Relaxed structures: Pnma Ni2Si(001) on R-3c TeO3(10-11)

5 cells of Ni2Si(001) on 4 of TeO3(10-11), with [100] along [1-210]; the film is strained by −0.6% and −1.1% in the plane and +1.0% along its normal. The learned potential PET-MAD placed the film on the substrate, for up to three pairs of terminations. DFT then relaxed up to 6 Å on each side of the interface, with the rest of the substrate held and the rest of the film rigid, and the same atoms of each slab alone.

The interface (80 Ni, 108 O, 40 Si and 36 Te atoms), relaxed in r2SCAN+rVV10:
264
Lattice="4.883 0 0 0 18.2793 0 0 0 48" pbc="T T F"
O 0.32 8.348 7.24
O 0.32 17.488 7.24
O 1.044 1.885 7.323
O 1.044 11.025 7.323
O 4.719 7.188 7.598
O 4.719 16.328 7.598
Te 0.057 0.927 8.49
Te 2.387 5.603 8.521
Te 0.057 10.066 8.49
Te 2.387 14.743 8.521
O 0.836 4.578 8.834
O 0.836 13.717 8.834
O 3.227 0.047 8.885
O 3.227 9.186 8.885
O 4.15 2.493 9.386
O 1.747 7.114 9.44
O 4.15 11.633 9.386
O 1.747 16.254 9.44
O 3.327 4.989 10.037
O 3.327 14.129 10.037
O 0.884 0.401 10.135
O 0.884 9.541 10.135
Te 0.007 3.897 10.498
Te 0.007 13.036 10.498
Te 2.482 8.538 10.561
Te 2.482 17.678 10.561
O 1.593 2.907 10.898
O 4.045 7.499 10.904
O 1.593 12.047 10.898
O 4.045 16.639 10.904
O 3.231 0.86 11.517
O 0.738 5.399 11.454
O 3.231 10 11.517
O 0.738 14.539 11.454
O 4.038 3.315 12.097
O 1.602 7.869 12.117
O 4.038 12.454 12.097
O 1.602 17.008 12.117
Te 2.45 2.299 12.55
Te 0.011 6.849 12.54
Te 2.45 11.438 12.55
Te 0.011 15.989 12.54
O 0.878 1.294 12.937
O 3.315 5.853 12.94
O 0.878 10.433 12.937
O 3.315 14.993 12.94
O 1.755 3.758 13.55
O 4.196 8.328 13.55
O 1.755 12.897 13.55
O 4.196 17.467 13.55
O 3.319 1.656 14.116
O 0.877 6.226 14.116
O 3.319 10.796 14.116
O 0.877 15.366 14.116
Te 0 0.656 14.556
Te 2.442 5.226 14.556
Te 0 9.796 14.556
Te 2.442 14.366 14.556
O 4.005 4.227 14.996
O 1.564 8.796 14.996
O 4.005 13.366 14.996
O 1.564 17.936 14.996
O 0.686 2.125 15.562
O 3.128 6.695 15.562
O 0.686 11.265 15.562
O 3.128 15.835 15.562
O 4.005 0.024 16.127
O 1.564 4.593 16.127
O 4.005 9.163 16.127
O 1.564 13.733 16.127
Te 0 3.594 16.567
Te 2.442 8.164 16.567
Te 0 12.733 16.567
Te 2.442 17.303 16.567
O 3.319 2.594 17.007
O 0.877 7.164 17.007
O 3.319 11.733 17.007
O 0.877 16.303 17.007
O 1.755 0.492 17.573
O 4.196 5.062 17.573
O 1.755 9.632 17.573
O 4.196 14.202 17.573
O 0.877 2.961 18.138
O 3.319 7.53 18.138
O 0.877 12.1 18.138
O 3.319 16.67 18.138
Te 2.442 1.961 18.578
Te 0 6.531 18.578
Te 2.442 11.101 18.578
Te 0 15.67 18.578
O 4.005 0.961 19.019
O 1.564 5.531 19.019
O 4.005 10.101 19.019
O 1.564 14.671 19.019
O 3.128 3.429 19.584
O 0.686 7.999 19.584
O 3.128 12.569 19.584
O 0.686 17.139 19.584
O 1.563 1.343 20.177
O 4.008 5.904 20.177
O 1.558 10.486 20.179
O 4.008 15.057 20.177
Te 0.004 0.328 20.592
Te 2.441 4.895 20.585
Te 4.882 9.456 20.613
Te 2.446 14.048 20.583
O 0.867 3.871 21.035
O 3.289 17.646 21.049
O 3.305 8.466 21.098
O 0.862 13.058 21.062
O 1.714 6.316 21.643
O 1.714 15.488 21.64
O 4.167 1.761 21.673
O 4.169 10.922 21.683
O 3.296 4.253 22.213
O 0.886 8.833 22.241
O 3.294 13.434 22.218
O 0.878 17.983 22.224
Te 4.876 3.265 22.598
Te 4.863 12.429 22.609
Te 2.446 16.958 22.606
Te 2.44 7.763 22.656
O 4.026 15.977 22.979
O 1.561 2.222 23.057
O 4.011 6.781 23.119
O 1.559 11.402 23.055
O 0.727 4.67 23.682
O 3.132 0.073 23.81
O 3.159 9.195 23.805
O 0.675 13.817 23.805
O 4.034 2.633 24.269
O 4.004 11.827 24.25
O 1.597 16.304 24.277
O 1.552 7.115 24.389
Te 2.439 1.651 24.636
Te 2.464 10.774 24.588
Te 4.858 15.382 24.657
Te 4.853 6.087 24.759
O 0.637 4.542 26.319
O 0.806 0.164 26.463
O 0.473 10.617 26.491
O 0.902 14.725 26.486
O 2.782 3.099 26.893
O 2.698 11.948 26.99
Si 1.768 4.259 27.438
Si 1.951 0.079 27.596
Si 1.704 7.516 27.608
Si 1.642 10.831 27.576
Si 2.048 14.883 27.644
Ni 4.235 0.159 27.871
Ni 4.307 3.884 27.904
Ni 4.218 7.513 27.961
Ni 4.208 11.153 28.003
Ni 4.273 14.841 27.968
Ni 2.604 2.026 28.624
Ni 2.597 12.976 28.715
Ni 2.603 5.779 28.778
Ni 2.564 9.24 28.803
Ni 2.676 16.651 28.791
Si 4.864 2.011 29.108
Si 0.07 16.664 29.143
Si 4.853 5.714 29.15
Si 4.819 9.294 29.184
Si 4.859 13.007 29.183
Ni 1.202 3.858 29.694
Ni 1.232 0.232 29.786
Ni 1.159 11.151 29.787
Ni 1.223 14.807 29.805
Ni 1.155 7.498 29.925
Ni 3.669 0.211 30.374
Ni 3.63 3.858 30.358
Ni 3.596 11.157 30.43
Ni 3.653 14.815 30.425
Ni 3.598 7.502 30.465
Si 2.4 2.037 30.968
Si 2.385 12.992 31.026
Si 2.372 5.657 31.074
Si 2.363 9.336 31.096
Si 2.41 16.66 31.081
Ni 0.131 2.041 31.427
Ni 0.142 16.656 31.449
Ni 0.11 5.666 31.452
Ni 0.105 9.331 31.468
Ni 0.126 12.982 31.466
Ni 1.799 0.225 32.28
Ni 1.778 3.829 32.272
Ni 1.777 7.496 32.334
Ni 1.774 11.176 32.299
Ni 1.793 14.813 32.293
Si 4.406 0.205 32.666
Si 4.387 3.846 32.67
Si 4.401 7.5 32.692
Si 4.393 11.162 32.688
Si 4.408 14.824 32.68
Ni 3.168 2.025 33.343
Ni 3.168 5.68 33.343
Ni 3.168 9.336 33.343
Ni 3.168 12.992 33.343
Ni 3.168 16.648 33.343
Ni 0.726 2.023 33.931
Ni 0.726 5.679 33.931
Ni 0.726 9.335 33.931
Ni 0.726 12.991 33.931
Ni 0.726 16.646 33.931
Si 1.943 0.191 34.6
Si 1.943 3.846 34.6
Si 1.943 7.502 34.6
Si 1.943 11.158 34.6
Si 1.943 14.814 34.6
Ni 4.225 0.205 34.978
Ni 4.225 3.861 34.978
Ni 4.225 7.517 34.978
Ni 4.225 11.173 34.978
Ni 4.225 14.829 34.978
Ni 2.601 2.024 35.816
Ni 2.601 5.68 35.816
Ni 2.601 9.336 35.816
Ni 2.601 12.992 35.816
Ni 2.601 16.647 35.816
Si 0.006 2.031 36.184
Si 0.006 5.687 36.184
Si 0.006 9.343 36.184
Si 0.006 12.998 36.184
Si 0.006 16.654 36.184
Ni 1.239 0.2 36.875
Ni 1.239 3.856 36.875
Ni 1.239 7.512 36.875
Ni 1.239 11.168 36.875
Ni 1.239 14.824 36.875
Ni 3.678 0.2 37.443
Ni 3.678 3.856 37.443
Ni 3.678 7.512 37.443
Ni 3.678 11.168 37.443
Ni 3.678 14.824 37.443
Si 2.45 2.029 38.112
Si 2.45 5.685 38.112
Si 2.45 9.341 38.112
Si 2.45 12.997 38.112
Si 2.45 16.653 38.112
Ni 0.183 2.028 38.431
Ni 0.183 5.684 38.431
Ni 0.183 9.34 38.431
Ni 0.183 12.996 38.431
Ni 0.183 16.652 38.431
Ni 1.852 0.202 39.359
Ni 1.852 3.858 39.359
Ni 1.852 7.513 39.359
Ni 1.852 11.169 39.359
Ni 1.852 14.825 39.359
Si 4.5 0.202 39.916
Si 4.5 3.858 39.916
Si 4.5 7.514 39.916
Si 4.5 11.17 39.916
Si 4.5 14.826 39.916
Ni 3.229 2.03 40.248
Ni 3.229 5.686 40.248
Ni 3.229 9.341 40.248
Ni 3.229 12.997 40.248
Ni 3.229 16.653 40.248
Ni 0.832 2.031 40.704
Ni 0.832 5.687 40.704
Ni 0.832 9.343 40.704
Ni 0.832 12.998 40.704
Ni 0.832 16.654 40.704

The strained slab of Pnma Ni2Si(001) alone (80 Ni and 40 Si atoms), relaxed in r2SCAN+rVV10:
120
Lattice="4.883 0 0 0 18.2793 0 0 0 26.88" pbc="T T F"
Si 1.753 0.172 6.875
Si 1.753 3.828 6.875
Si 1.753 7.484 6.874
Si 1.753 11.139 6.875
Si 1.753 14.795 6.875
Ni 4.191 0.172 7.203
Ni 4.191 3.828 7.203
Ni 4.191 7.484 7.203
Ni 4.191 11.14 7.203
Ni 4.191 14.795 7.203
Ni 2.572 2 7.989
Ni 2.572 5.656 7.989
Ni 2.572 9.312 7.989
Ni 2.572 12.967 7.989
Ni 2.572 16.623 7.989
Si 4.859 2 8.32
Si 4.859 5.656 8.319
Si 4.859 9.312 8.319
Si 4.859 12.967 8.32
Si 4.859 16.623 8.32
Ni 1.139 0.172 9.09
Ni 1.139 3.828 9.09
Ni 1.139 7.484 9.09
Ni 1.139 11.139 9.09
Ni 1.139 14.795 9.09
Ni 3.565 0.172 9.652
Ni 3.565 3.828 9.652
Ni 3.565 7.483 9.652
Ni 3.565 11.139 9.652
Ni 3.565 14.795 9.652
Si 2.334 2 10.3
Si 2.334 5.656 10.3
Si 2.334 9.311 10.3
Si 2.334 12.967 10.3
Si 2.334 16.623 10.3
Ni 0.057 2 10.662
Ni 0.057 5.656 10.662
Ni 0.057 9.312 10.662
Ni 0.057 12.967 10.662
Ni 0.057 16.623 10.662
Ni 1.727 0.172 11.546
Ni 1.727 3.828 11.546
Ni 1.727 7.483 11.546
Ni 1.727 11.139 11.546
Ni 1.727 14.795 11.546
Si 4.346 0.172 11.91
Si 4.346 3.828 11.91
Si 4.346 7.484 11.91
Si 4.346 11.14 11.91
Si 4.346 14.796 11.91
Ni 3.116 2.001 12.579
Ni 3.116 5.657 12.579
Ni 3.116 9.313 12.579
Ni 3.116 12.969 12.579
Ni 3.116 16.625 12.579
Ni 0.674 2 13.167
Ni 0.674 5.655 13.167
Ni 0.674 9.311 13.167
Ni 0.674 12.967 13.167
Ni 0.674 16.623 13.167
Si 1.891 0.167 13.837
Si 1.891 3.823 13.837
Si 1.891 7.479 13.837
Si 1.891 11.135 13.837
Si 1.891 14.791 13.837
Ni 4.174 0.182 14.215
Ni 4.174 3.838 14.215
Ni 4.174 7.494 14.215
Ni 4.174 11.15 14.215
Ni 4.174 14.805 14.215
Ni 2.55 2.001 15.052
Ni 2.55 5.657 15.052
Ni 2.55 9.312 15.052
Ni 2.55 12.968 15.052
Ni 2.55 16.624 15.052
Si 4.838 2.007 15.42
Si 4.838 5.663 15.42
Si 4.838 9.319 15.42
Si 4.838 12.975 15.42
Si 4.838 16.631 15.42
Ni 1.187 0.177 16.111
Ni 1.187 3.833 16.111
Ni 1.187 7.489 16.111
Ni 1.187 11.144 16.111
Ni 1.187 14.8 16.111
Ni 3.626 0.177 16.68
Ni 3.626 3.833 16.68
Ni 3.626 7.489 16.68
Ni 3.626 11.145 16.68
Ni 3.626 14.8 16.68
Si 2.398 2.006 17.349
Si 2.398 5.662 17.349
Si 2.398 9.318 17.349
Si 2.398 12.973 17.349
Si 2.398 16.629 17.349
Ni 0.132 2.005 17.668
Ni 0.132 5.661 17.668
Ni 0.132 9.317 17.668
Ni 0.132 12.973 17.668
Ni 0.132 16.628 17.668
Ni 1.8 0.178 18.595
Ni 1.8 3.834 18.595
Ni 1.8 7.49 18.595
Ni 1.8 11.146 18.595
Ni 1.8 14.802 18.595
Si 4.448 0.179 19.152
Si 4.448 3.835 19.152
Si 4.448 7.491 19.152
Si 4.448 11.147 19.152
Si 4.448 14.802 19.152
Ni 3.178 2.006 19.484
Ni 3.178 5.662 19.484
Ni 3.178 9.318 19.484
Ni 3.178 12.974 19.484
Ni 3.178 16.63 19.484
Ni 0.78 2.007 19.94
Ni 0.78 5.663 19.94
Ni 0.78 9.319 19.94
Ni 0.78 12.975 19.94
Ni 0.78 16.631 19.94

The interface (80 Ni, 108 O, 40 Si and 36 Te atoms), relaxed in r2SCAN+rVV10:
264
Lattice="4.883 0 0 0 18.2793 0 0 0 46.08" pbc="T T F"
O 0.32 8.348 6.525
O 0.32 17.488 6.525
O 1.044 1.885 6.609
O 1.044 11.025 6.609
O 4.719 7.188 6.883
O 4.719 16.328 6.883
Te 0.057 0.927 7.775
Te 2.387 5.603 7.807
Te 0.057 10.066 7.775
Te 2.387 14.743 7.807
O 0.836 4.578 8.119
O 0.836 13.717 8.119
O 3.227 0.047 8.17
O 3.227 9.186 8.17
O 4.15 2.493 8.671
O 1.747 7.114 8.725
O 4.15 11.633 8.671
O 1.747 16.254 8.725
O 3.327 4.989 9.322
O 3.327 14.129 9.322
O 0.884 0.401 9.421
O 0.884 9.541 9.421
Te 0.007 3.897 9.783
Te 2.482 8.538 9.846
Te 0.007 13.036 9.783
Te 2.482 17.678 9.846
O 1.593 2.907 10.184
O 4.045 7.499 10.19
O 1.593 12.047 10.184
O 4.045 16.639 10.19
O 0.738 5.399 10.739
O 0.738 14.539 10.739
O 3.231 0.86 10.802
O 3.231 10 10.802
O 4.038 3.315 11.382
O 1.602 7.869 11.402
O 4.038 12.454 11.382
O 1.602 17.008 11.402
Te 2.45 2.299 11.835
Te 0.011 6.849 11.825
Te 2.45 11.438 11.835
Te 0.011 15.989 11.825
O 0.878 1.294 12.222
O 3.315 5.853 12.225
O 0.878 10.433 12.222
O 3.315 14.993 12.225
O 1.755 3.758 12.835
O 4.196 8.328 12.835
O 1.755 12.897 12.835
O 4.196 17.467 12.835
O 3.319 1.656 13.401
O 0.877 6.226 13.401
O 3.319 10.796 13.401
O 0.877 15.366 13.401
Te 0 0.656 13.841
Te 2.442 5.226 13.841
Te 0 9.796 13.841
Te 2.442 14.366 13.841
O 4.005 4.227 14.281
O 1.564 8.796 14.281
O 4.005 13.366 14.281
O 1.564 17.936 14.281
O 0.686 2.125 14.847
O 3.128 6.695 14.847
O 0.686 11.265 14.847
O 3.128 15.835 14.847
O 4.005 0.024 15.412
O 1.564 4.593 15.412
O 4.005 9.163 15.412
O 1.564 13.733 15.412
Te 0 3.594 15.852
Te 2.442 8.164 15.852
Te 0 12.733 15.852
Te 2.442 17.303 15.852
O 3.319 2.594 16.293
O 0.877 7.164 16.293
O 3.319 11.733 16.293
O 0.877 16.303 16.293
O 1.755 0.492 16.858
O 4.196 5.062 16.858
O 1.755 9.632 16.858
O 4.196 14.202 16.858
O 0.877 2.961 17.424
O 3.319 7.53 17.424
O 0.877 12.1 17.424
O 3.319 16.67 17.424
Te 2.442 1.961 17.864
Te 0 6.531 17.864
Te 2.442 11.101 17.864
Te 0 15.67 17.864
O 4.005 0.961 18.304
O 1.564 5.531 18.304
O 4.005 10.101 18.304
O 1.564 14.671 18.304
O 3.128 3.429 18.869
O 0.686 7.999 18.869
O 3.128 12.569 18.869
O 0.686 17.139 18.869
O 1.564 1.352 19.467
O 4.006 5.902 19.459
O 1.562 10.482 19.454
O 4.001 15.051 19.461
Te 0.009 0.33 19.902
Te 2.436 4.898 19.877
Te 0.003 9.466 19.868
Te 2.441 14.036 19.878
O 3.299 8.469 20.276
O 0.859 13.041 20.33
O 0.861 3.914 20.385
O 3.312 17.628 20.389
O 1.705 6.343 20.922
O 4.149 10.917 20.889
O 1.723 15.464 20.942
O 4.187 1.774 20.986
O 3.26 4.276 21.515
O 0.869 8.829 21.469
O 3.312 13.405 21.499
O 0.911 17.98 21.528
Te 2.462 7.82 21.85
Te 4.839 3.301 21.948
Te 4.871 12.371 21.879
Te 2.459 16.916 21.94
O 4.016 6.799 22.271
O 1.527 11.333 22.297
O 1.524 2.26 22.45
O 4.037 15.96 22.369
O 3.177 9.286 22.891
O 0.743 13.723 23.045
O 3.131 0.042 23.166
O 0.606 4.692 23.206
O 1.63 7.283 23.514
O 3.962 11.757 23.517
O 3.971 2.615 23.588
O 1.585 16.258 23.593
Te 2.412 10.708 23.899
Te 2.428 1.611 23.974
Te 4.882 6.338 23.996
Te 0.033 15.22 24.009
O 3.112 5.298 25.504
O 3.236 9.215 25.522
O 1.309 14.629 25.712
O 0.264 11.976 25.927
O 0.094 17.13 25.854
O 0.178 2.48 25.99
Ni 1.87 1.684 26.347
Ni 1.426 5.78 26.264
Ni 1.612 8.699 26.44
Ni 1.871 12.933 26.497
Ni 1.821 16.305 26.539
Si 4.068 5.422 26.827
Si 4.268 9.02 26.766
Si 3.994 12.703 26.858
Si 3.933 16.438 26.926
Si 3.947 1.779 26.966
Ni 0.497 10.812 27.533
Ni 0.36 14.572 27.532
Ni 0.485 3.71 27.551
Ni 0.469 18.272 27.579
Ni 0.297 7.223 27.699
Ni 2.901 18.2 28.043
Ni 2.812 7.213 28.116
Ni 2.911 10.984 28.079
Ni 2.88 14.572 28.111
Ni 2.923 3.563 28.154
Si 1.636 1.772 28.695
Si 1.616 5.407 28.683
Si 1.633 9.083 28.691
Si 1.646 12.73 28.774
Si 1.647 16.404 28.792
Ni 4.176 9.097 29.105
Ni 4.289 12.757 29.146
Ni 4.284 1.746 29.189
Ni 4.201 5.415 29.155
Ni 4.267 16.387 29.169
Ni 1.043 3.603 29.987
Ni 1.031 7.253 30.018
Ni 1.026 10.882 29.98
Ni 1.038 14.566 29.99
Ni 1.053 18.236 29.995
Si 3.664 3.595 30.399
Si 3.642 7.258 30.361
Si 3.643 10.914 30.368
Si 3.658 14.558 30.393
Si 3.654 18.21 30.386
Ni 2.42 1.769 31.013
Ni 2.412 5.424 31.043
Ni 2.41 9.081 31.035
Ni 2.417 12.731 31.023
Ni 2.42 16.386 31.035
Ni 4.854 5.424 31.636
Ni 4.848 9.08 31.624
Ni 4.858 12.734 31.642
Ni 4.863 16.391 31.646
Ni 4.861 1.766 31.652
Si 1.19 3.599 32.297
Si 1.19 7.255 32.297
Si 1.19 10.911 32.297
Si 1.19 14.567 32.297
Si 1.19 18.223 32.297
Ni 3.472 3.584 32.675
Ni 3.472 7.24 32.675
Ni 3.472 10.896 32.675
Ni 3.472 14.552 32.675
Ni 3.472 18.208 32.675
Ni 1.835 1.758 33.525
Ni 1.835 5.413 33.525
Ni 1.835 9.069 33.525
Ni 1.835 12.725 33.525
Ni 1.835 16.381 33.525
Si 4.117 1.742 33.903
Si 4.117 5.398 33.903
Si 4.117 9.054 33.903
Si 4.117 12.71 33.903
Si 4.117 16.366 33.903
Ni 0.449 3.574 34.57
Ni 0.449 7.23 34.57
Ni 0.449 10.886 34.57
Ni 0.449 14.542 34.57
Ni 0.449 18.198 34.57
Ni 2.886 3.575 35.117
Ni 2.886 7.23 35.117
Ni 2.886 10.886 35.117
Ni 2.886 14.542 35.117
Ni 2.886 18.198 35.117
Si 1.698 1.746 35.85
Si 1.698 5.402 35.85
Si 1.698 9.057 35.85
Si 1.698 12.713 35.85
Si 1.698 16.369 35.85
Ni 4.268 1.745 36.178
Ni 4.268 5.401 36.178
Ni 4.268 9.057 36.178
Ni 4.268 12.713 36.178
Ni 4.268 16.369 36.178
Ni 1.035 3.573 37.027
Ni 1.035 7.229 37.027
Ni 1.035 10.885 37.027
Ni 1.035 14.541 37.027
Ni 1.035 18.197 37.027
Si 3.569 3.572 37.367
Si 3.569 7.228 37.367
Si 3.569 10.884 37.367
Si 3.569 14.54 37.367
Si 3.569 18.196 37.367
Ni 2.366 1.744 38.247
Ni 2.366 5.4 38.247
Ni 2.366 9.056 38.247
Ni 2.366 12.712 38.247
Ni 2.366 16.368 38.247
Ni 4.84 1.745 38.59
Ni 4.84 5.401 38.59
Ni 4.84 9.057 38.59
Ni 4.84 12.712 38.59
Ni 4.84 16.368 38.59
Si 1.158 3.572 39.344
Si 1.158 7.228 39.344
Si 1.158 10.884 39.344
Si 1.158 14.54 39.344
Si 1.158 18.196 39.344
Ni 3.5 3.573 39.55
Ni 3.5 7.229 39.55
Ni 3.5 10.885 39.55
Ni 3.5 14.54 39.55
Ni 3.5 18.196 39.55

The strained slab of Pnma Ni2Si(001) alone (80 Ni and 40 Si atoms), relaxed in r2SCAN+rVV10:
120
Lattice="4.883 0 0 0 18.2793 0 0 0 25.92" pbc="T T F"
Ni 1.846 1.765 6.484
Ni 1.847 5.42 6.484
Ni 1.847 9.076 6.484
Ni 1.847 12.732 6.484
Ni 1.846 16.388 6.484
Si 4.17 1.765 6.7
Si 4.17 5.42 6.7
Si 4.17 9.076 6.7
Si 4.17 12.732 6.7
Si 4.17 16.388 6.7
Ni 0.49 3.593 7.427
Ni 0.49 7.248 7.427
Ni 0.49 10.904 7.427
Ni 0.49 14.56 7.427
Ni 0.49 18.216 7.427
Ni 2.963 3.593 7.794
Ni 2.964 7.249 7.793
Ni 2.964 10.905 7.793
Ni 2.963 14.56 7.794
Ni 2.963 18.216 7.793
Si 1.7 1.765 8.665
Si 1.7 5.421 8.665
Si 1.7 9.077 8.665
Si 1.7 12.732 8.665
Si 1.7 16.389 8.665
Ni 4.249 1.765 9.027
Ni 4.249 5.421 9.027
Ni 4.249 9.076 9.026
Ni 4.249 12.732 9.027
Ni 4.249 16.388 9.027
Ni 1.013 3.593 9.858
Ni 1.013 7.249 9.859
Ni 1.013 10.905 9.858
Ni 1.013 14.56 9.858
Ni 1.013 18.216 9.859
Si 3.613 3.592 10.223
Si 3.612 7.248 10.223
Si 3.613 10.904 10.223
Si 3.613 14.56 10.223
Si 3.613 18.216 10.223
Ni 2.405 1.764 10.9
Ni 2.405 5.42 10.9
Ni 2.405 9.076 10.9
Ni 2.405 12.731 10.9
Ni 2.405 16.387 10.9
Ni 4.846 1.765 11.501
Ni 4.846 5.421 11.501
Ni 4.846 9.077 11.501
Ni 4.846 12.732 11.501
Ni 4.846 16.388 11.501
Si 1.178 3.597 12.161
Si 1.178 7.253 12.161
Si 1.178 10.909 12.161
Si 1.178 14.565 12.161
Si 1.178 18.221 12.161
Ni 3.461 3.582 12.538
Ni 3.461 7.238 12.538
Ni 3.461 10.894 12.538
Ni 3.461 14.55 12.538
Ni 3.461 18.206 12.538
Ni 1.823 1.755 13.388
Ni 1.823 5.411 13.388
Ni 1.823 9.067 13.388
Ni 1.823 12.723 13.388
Ni 1.823 16.379 13.388
Si 4.105 1.74 13.767
Si 4.105 5.396 13.767
Si 4.105 9.052 13.767
Si 4.105 12.707 13.767
Si 4.105 16.363 13.767
Ni 0.438 3.572 14.434
Ni 0.438 7.228 14.434
Ni 0.438 10.884 14.434
Ni 0.438 14.54 14.434
Ni 0.438 18.196 14.434
Ni 2.874 3.572 14.981
Ni 2.874 7.228 14.981
Ni 2.874 10.884 14.981
Ni 2.874 14.54 14.981
Ni 2.874 18.196 14.981
Si 1.686 1.744 15.714
Si 1.686 5.4 15.714
Si 1.686 9.055 15.714
Si 1.686 12.711 15.714
Si 1.686 16.367 15.714
Ni 4.256 1.743 16.042
Ni 4.256 5.399 16.042
Ni 4.256 9.055 16.042
Ni 4.256 12.711 16.042
Ni 4.256 16.366 16.042
Ni 1.023 3.571 16.891
Ni 1.023 7.227 16.891
Ni 1.023 10.883 16.891
Ni 1.023 14.539 16.891
Ni 1.023 18.195 16.891
Si 3.557 3.57 17.23
Si 3.557 7.226 17.23
Si 3.557 10.882 17.23
Si 3.557 14.538 17.23
Si 3.557 18.194 17.23
Ni 2.354 1.742 18.111
Ni 2.354 5.398 18.111
Ni 2.354 9.054 18.111
Ni 2.354 12.71 18.111
Ni 2.354 16.366 18.111
Ni 4.829 1.743 18.454
Ni 4.829 5.399 18.454
Ni 4.829 9.055 18.454
Ni 4.829 12.71 18.454
Ni 4.829 16.366 18.454
Si 1.146 3.57 19.208
Si 1.146 7.226 19.208
Si 1.146 10.882 19.208
Si 1.146 14.538 19.208
Si 1.146 18.194 19.208
Ni 3.489 3.571 19.414
Ni 3.489 7.227 19.414
Ni 3.489 10.883 19.414
Ni 3.489 14.538 19.414
Ni 3.489 18.194 19.414
